Relaxed structures from a DFT study of COS adsorbed on bare RuAl(110)

They can include metastable forms and reference structures, such as a clean host or a free molecule. Learned potentials proposed many of the starting structures, and made any amorphous part.

A slab (Al32CORu32S), relaxed in r2SCAN+rVV10 with the first 32 atoms held:
67
Lattice="11.9071 0 0 -5.9535 8.4196 0 0 0 23" pbc="T T F"
Al 1.488 0 5
Al 4.465 0 5
Al 7.442 0 5
Al 10.419 0 5
Ru 0 2.105 5
Ru 2.977 2.105 5
Ru 5.954 2.105 5
Ru 8.93 2.105 5
Al -1.488 4.21 5
Al 1.488 4.21 5
Al 4.465 4.21 5
Al 7.442 4.21 5
Ru -2.977 6.315 5
Ru 0 6.315 5
Ru 2.977 6.315 5
Ru 5.954 6.315 5
Ru 0 0 7.105
Ru 2.977 0 7.105
Ru 5.954 0 7.105
Ru 8.93 0 7.105
Al -1.488 2.105 7.105
Al 1.488 2.105 7.105
Al 4.465 2.105 7.105
Al 7.442 2.105 7.105
Ru -2.977 4.21 7.105
Ru 0 4.21 7.105
Ru 2.977 4.21 7.105
Ru 5.954 4.21 7.105
Al -4.465 6.315 7.105
Al -1.488 6.315 7.105
Al 1.488 6.315 7.105
Al 4.465 6.315 7.105
Al 1.443 4.222 9.136
Al 1.498 0.003 9.178
Al 4.46 0.009 9.193
Al 7.448 0.003 9.176
Al 10.412 0.005 9.19
Ru 0 2.097 9.186
Ru 2.984 2.126 9.219
Ru 5.947 2.114 9.215
Ru 8.937 2.105 9.178
Al -1.482 4.21 9.208
Al 4.48 4.22 9.196
Al 7.464 4.226 9.172
Ru -2.965 6.321 9.182
Ru -0.006 6.332 9.182
Ru 2.993 6.301 9.232
Ru 5.937 6.315 9.238
Ru 0.021 0.045 11.272
Ru 8.902 0.063 11.281
Al 4.47 1.965 11.323
Al -1.481 2.142 11.297
Al 1.497 2.08 11.291
Al 7.447 2.112 11.262
Ru 0.073 4.201 11.292
Ru 2.982 4.174 11.304
Ru 5.945 4.176 11.336
Ru 8.925 4.209 11.287
Al -1.48 6.267 11.294
Al 1.494 6.306 11.253
Al 7.444 6.295 11.251
Ru -2.99 8.368 11.288
Ru 0.026 8.351 11.282
Al 4.451 6.457 11.412
C 4.378 4.535 12.665
O 4.421 5.734 13.187
S 5.219 3.094 13.36

A slab (Al32CORu32S), relaxed in r2SCAN+rVV10 with the first 32 atoms held:
67
Lattice="11.9071 0 0 -5.9535 8.4196 0 0 0 23" pbc="T T F"
Al 1.488 0 5
Al 4.465 0 5
Al 7.442 0 5
Al 10.419 0 5
Ru 0 2.105 5
Ru 2.977 2.105 5
Ru 5.954 2.105 5
Ru 8.93 2.105 5
Al -1.488 4.21 5
Al 1.488 4.21 5
Al 4.465 4.21 5
Al 7.442 4.21 5
Ru -2.977 6.315 5
Ru 0 6.315 5
Ru 2.977 6.315 5
Ru 5.954 6.315 5
Ru 0 0 7.105
Ru 2.977 0 7.105
Ru 5.954 0 7.105
Ru 8.93 0 7.105
Al -1.488 2.105 7.105
Al 1.488 2.105 7.105
Al 4.465 2.105 7.105
Al 7.442 2.105 7.105
Ru -2.977 4.21 7.105
Ru 0 4.21 7.105
Ru 2.977 4.21 7.105
Ru 5.954 4.21 7.105
Al -4.465 6.315 7.105
Al -1.488 6.315 7.105
Al 1.488 6.315 7.105
Al 4.465 6.315 7.105
Al 1.484 0.005 9.19
Al 4.457 0 9.19
Al 10.424 0.002 9.18
Ru -0.006 2.105 9.185
Ru 2.98 2.119 9.219
Ru 5.951 2.124 9.228
Ru 8.934 2.098 9.187
Al -1.492 4.215 9.2
Al 1.467 4.211 9.159
Al 4.46 4.215 9.223
Al 7.472 4.21 9.155
Ru -2.977 6.323 9.188
Ru -0.001 6.327 9.205
Ru 2.98 6.307 9.198
Ru 5.955 6.305 9.192
Al 1.495 8.417 9.191
Ru 8.975 0.001 11.271
Ru 11.889 0.006 11.28
Al 4.475 1.996 11.31
Al 1.465 2.071 11.274
Al 7.453 2.059 11.283
Al -1.491 2.15 11.299
Ru 0.047 4.203 11.277
Ru 8.879 4.207 11.284
Al -1.495 6.265 11.307
Al 1.518 6.331 11.296
Al 4.471 6.339 11.256
Al 7.418 6.328 11.286
Ru -3.005 8.374 11.279
Ru 2.939 4.215 11.37
Ru 6.001 4.228 11.351
Ru -0.004 8.367 11.418
S 4.491 3.722 12.956
C 5.957 0.303 13.254
O 5.964 0.487 14.392

A slab (Al32CORu32S), relaxed in rev-vdW-DF2 with the first 32 atoms held:
67
Lattice="11.9714 0 0 -5.9857 8.465 0 0 0 23.1242" pbc="T T F"
Al 1.496 0 5.027
Al 4.489 0 5.027
Al 7.482 0 5.027
Al 10.475 0 5.027
Ru 0 2.116 5.027
Ru 2.993 2.116 5.027
Ru 5.986 2.116 5.027
Ru 8.978 2.116 5.027
Al -1.496 4.233 5.027
Al 1.496 4.233 5.027
Al 4.489 4.233 5.027
Al 7.482 4.233 5.027
Ru -2.993 6.349 5.027
Ru 0 6.349 5.027
Ru 2.993 6.349 5.027
Ru 5.986 6.349 5.027
Ru 0 0 7.143
Ru 2.993 0 7.143
Ru 5.986 0 7.143
Ru 8.978 0 7.143
Al -1.496 2.116 7.143
Al 1.496 2.116 7.143
Al 4.489 2.116 7.143
Al 7.482 2.116 7.143
Ru -2.993 4.233 7.143
Ru 0 4.233 7.143
Ru 2.993 4.233 7.143
Ru 5.986 4.233 7.143
Al -4.489 6.349 7.143
Al -1.496 6.349 7.143
Al 1.496 6.349 7.143
Al 4.489 6.349 7.143
Al 1.506 0.002 9.217
Al 4.484 0.009 9.233
Al 7.488 0.003 9.213
Al 10.47 0.004 9.232
Ru 0 2.109 9.236
Ru 8.985 2.119 9.227
Al -1.49 4.232 9.248
Al 1.455 4.244 9.18
Al 4.504 4.243 9.239
Al 7.501 4.248 9.217
Ru -2.981 6.353 9.232
Ru -0.006 6.363 9.23
Ru 3 2.138 9.269
Ru 5.977 2.126 9.265
Ru 3.009 6.336 9.284
Ru 5.969 6.346 9.288
Ru 0.031 0.045 11.31
Ru 8.942 0.065 11.317
Al 7.482 2.13 11.345
Ru -2.993 4.231 11.327
Ru 0.071 4.22 11.33
Ru 3.009 4.189 11.343
Al 1.507 6.333 11.34
Al 7.48 6.326 11.342
Ru -3.008 8.414 11.324
Ru 0.03 8.396 11.316
Al 4.495 1.971 11.419
Al -1.488 2.145 11.386
Al 1.513 2.096 11.384
Ru 5.973 4.21 11.379
Al -1.485 6.304 11.379
Al 4.474 6.512 11.504
C 4.404 4.55 12.732
O 4.396 5.75 13.273
S 5.28 3.128 13.441

A slab (Al32CORu32S), relaxed in vdW-DF2 with the first 32 atoms held:
67
Lattice="12.2309 0 0 -6.1155 8.6486 0 0 0 23.6256" pbc="T T F"
Al 1.528 0 5.136
Al 4.586 0 5.136
Al 7.644 0 5.136
Al 10.702 0 5.136
Ru 0 2.162 5.136
Ru 3.058 2.162 5.136
Ru 6.116 2.162 5.136
Ru 9.173 2.162 5.136
Al -1.529 4.324 5.136
Al 1.529 4.324 5.136
Al 4.586 4.324 5.136
Al 7.644 4.324 5.136
Ru -3.058 6.487 5.136
Ru 0 6.487 5.136
Ru 3.058 6.487 5.136
Ru 6.116 6.487 5.136
Ru 0 0 7.298
Ru 3.058 0 7.298
Ru 6.116 0 7.298
Ru 9.173 0 7.298
Al -1.528 2.162 7.298
Al 1.529 2.162 7.298
Al 4.586 2.162 7.298
Al 7.644 2.162 7.298
Ru -3.058 4.324 7.298
Ru 0 4.324 7.298
Ru 3.058 4.324 7.298
Ru 6.116 4.324 7.298
Al -4.586 6.487 7.298
Al -1.528 6.487 7.298
Al 1.529 6.487 7.298
Al 4.586 6.487 7.298
Al 1.539 0 9.408
Al 4.582 0.007 9.432
Al 7.651 0.001 9.403
Al 10.698 0.004 9.432
Ru -0.002 2.157 9.429
Ru 9.181 2.167 9.418
Al -1.523 4.325 9.445
Al 1.48 4.336 9.369
Al 4.606 4.332 9.441
Al 7.663 4.339 9.416
Ru -3.045 6.49 9.426
Ru -0.007 6.5 9.424
Ru 3.07 2.184 9.472
Ru 6.105 2.171 9.464
Ru 3.077 6.467 9.496
Ru 6.097 6.476 9.505
Ru 0.055 0.067 11.557
Ru 9.117 0.087 11.562
Al -1.516 2.188 11.631
Al 1.551 2.16 11.621
Al 7.65 2.192 11.576
Ru -3.045 4.326 11.576
Ru 0.069 4.316 11.576
Ru 3.072 4.278 11.59
Ru 6.102 4.274 11.637
Al -1.517 6.452 11.622
Al 1.536 6.465 11.581
Al 7.648 6.451 11.579
Ru -3.082 8.6 11.572
Ru 0.044 8.578 11.56
Al 4.605 1.983 11.69
Al 4.572 6.74 11.77
C 4.476 4.67 13.005
O 4.538 5.908 13.49
S 5.278 3.25 13.796

A slab (Al32CORu32S), relaxed in rev-vdW-DF2 with the first 32 atoms held:
67
Lattice="11.9714 0 0 -5.9857 8.465 0 0 0 23.1242" pbc="T T F"
Al 1.496 0 5.027
Al 4.489 0 5.027
Al 7.482 0 5.027
Al 10.475 0 5.027
Ru 0 2.116 5.027
Ru 2.993 2.116 5.027
Ru 5.986 2.116 5.027
Ru 8.978 2.116 5.027
Al -1.496 4.233 5.027
Al 1.496 4.233 5.027
Al 4.489 4.233 5.027
Al 7.482 4.233 5.027
Ru -2.993 6.349 5.027
Ru 0 6.349 5.027
Ru 2.993 6.349 5.027
Ru 5.986 6.349 5.027
Ru 0 0 7.143
Ru 2.993 0 7.143
Ru 5.986 0 7.143
Ru 8.978 0 7.143
Al -1.496 2.116 7.143
Al 1.496 2.116 7.143
Al 4.489 2.116 7.143
Al 7.482 2.116 7.143
Ru -2.993 4.233 7.143
Ru 0 4.233 7.143
Ru 2.993 4.233 7.143
Ru 5.986 4.233 7.143
Al -4.489 6.349 7.143
Al -1.496 6.349 7.143
Al 1.496 6.349 7.143
Al 4.489 6.349 7.143
Al 1.49 0.005 9.23
Al 10.481 0.003 9.219
Ru -0.006 2.118 9.235
Ru 8.982 2.11 9.237
Al -1.5 4.238 9.243
Al 1.481 4.234 9.202
Al 7.507 4.233 9.201
Ru 2.995 6.343 9.246
Ru 5.987 6.338 9.241
Ru -2.993 6.356 9.238
Al -1.499 8.464 9.233
Al 1.499 8.464 9.237
Ru 2.996 2.13 9.268
Ru 5.982 2.135 9.277
Al 4.484 4.238 9.271
Ru -0.001 6.36 9.255
Ru 9.028 0.004 11.309
Ru 11.95 0.007 11.32
Ru 0.056 4.22 11.314
Ru 8.922 4.228 11.326
Al 4.493 6.372 11.336
Ru -3.022 8.405 11.314
Al 4.497 1.986 11.381
Al 1.481 2.072 11.361
Al 7.487 2.066 11.366
Al -1.5 2.166 11.387
Ru 2.952 4.243 11.413
Ru 6.03 4.252 11.395
Al -1.498 6.287 11.392
Al 1.531 6.366 11.381
Al 7.45 6.359 11.375
Ru -0.003 8.403 11.469
S 4.51 3.703 13.014
C 5.993 0.252 13.322
O 6 0.411 14.472

A slab (Al32CORu32S), relaxed in vdW-DF2 with the first 32 atoms held:
67
Lattice="12.2309 0 0 -6.1155 8.6486 0 0 0 23.6256" pbc="T T F"
Al 1.528 0 5.136
Al 4.586 0 5.136
Al 7.644 0 5.136
Al 10.702 0 5.136
Ru 0 2.162 5.136
Ru 3.058 2.162 5.136
Ru 6.116 2.162 5.136
Ru 9.173 2.162 5.136
Al -1.529 4.324 5.136
Al 1.529 4.324 5.136
Al 4.586 4.324 5.136
Al 7.644 4.324 5.136
Ru -3.058 6.487 5.136
Ru 0 6.487 5.136
Ru 3.058 6.487 5.136
Ru 6.116 6.487 5.136
Ru 0 0 7.298
Ru 3.058 0 7.298
Ru 6.116 0 7.298
Ru 9.173 0 7.298
Al -1.528 2.162 7.298
Al 1.529 2.162 7.298
Al 4.586 2.162 7.298
Al 7.644 2.162 7.298
Ru -3.058 4.324 7.298
Ru 0 4.324 7.298
Ru 3.058 4.324 7.298
Ru 6.116 4.324 7.298
Al -4.586 6.487 7.298
Al -1.528 6.487 7.298
Al 1.529 6.487 7.298
Al 4.586 6.487 7.298
Al 1.521 0.008 9.427
Al 10.712 0.008 9.419
Ru -0.004 2.168 9.428
Ru 9.174 2.155 9.431
Al -1.535 4.33 9.441
Al 1.519 4.327 9.399
Al 7.665 4.323 9.403
Ru -3.058 6.494 9.431
Ru -0.002 6.499 9.447
Ru 3.063 6.483 9.437
Ru 6.116 6.476 9.433
Al -1.524 8.642 9.436
Al 1.526 8.646 9.435
Ru 3.068 2.177 9.477
Ru 6.106 2.177 9.486
Al 4.581 4.334 9.478
Ru 9.218 0.02 11.551
Ru 12.215 0.019 11.573
Al 4.598 1.969 11.635
Al 1.52 2.116 11.592
Al 7.646 2.121 11.596
Al -1.533 2.223 11.631
Ru 0.06 4.312 11.558
Ru 9.117 4.327 11.572
Al -1.524 6.416 11.63
Al 1.574 6.508 11.605
Al 4.591 6.54 11.559
Al 7.597 6.496 11.614
Ru -3.091 8.563 11.557
Ru 3.007 4.368 11.669
Ru 6.155 4.368 11.654
Ru 0.013 8.561 11.766
S 4.59 3.628 13.284
C 6.149 0.159 13.669
O 6.16 0.281 14.824
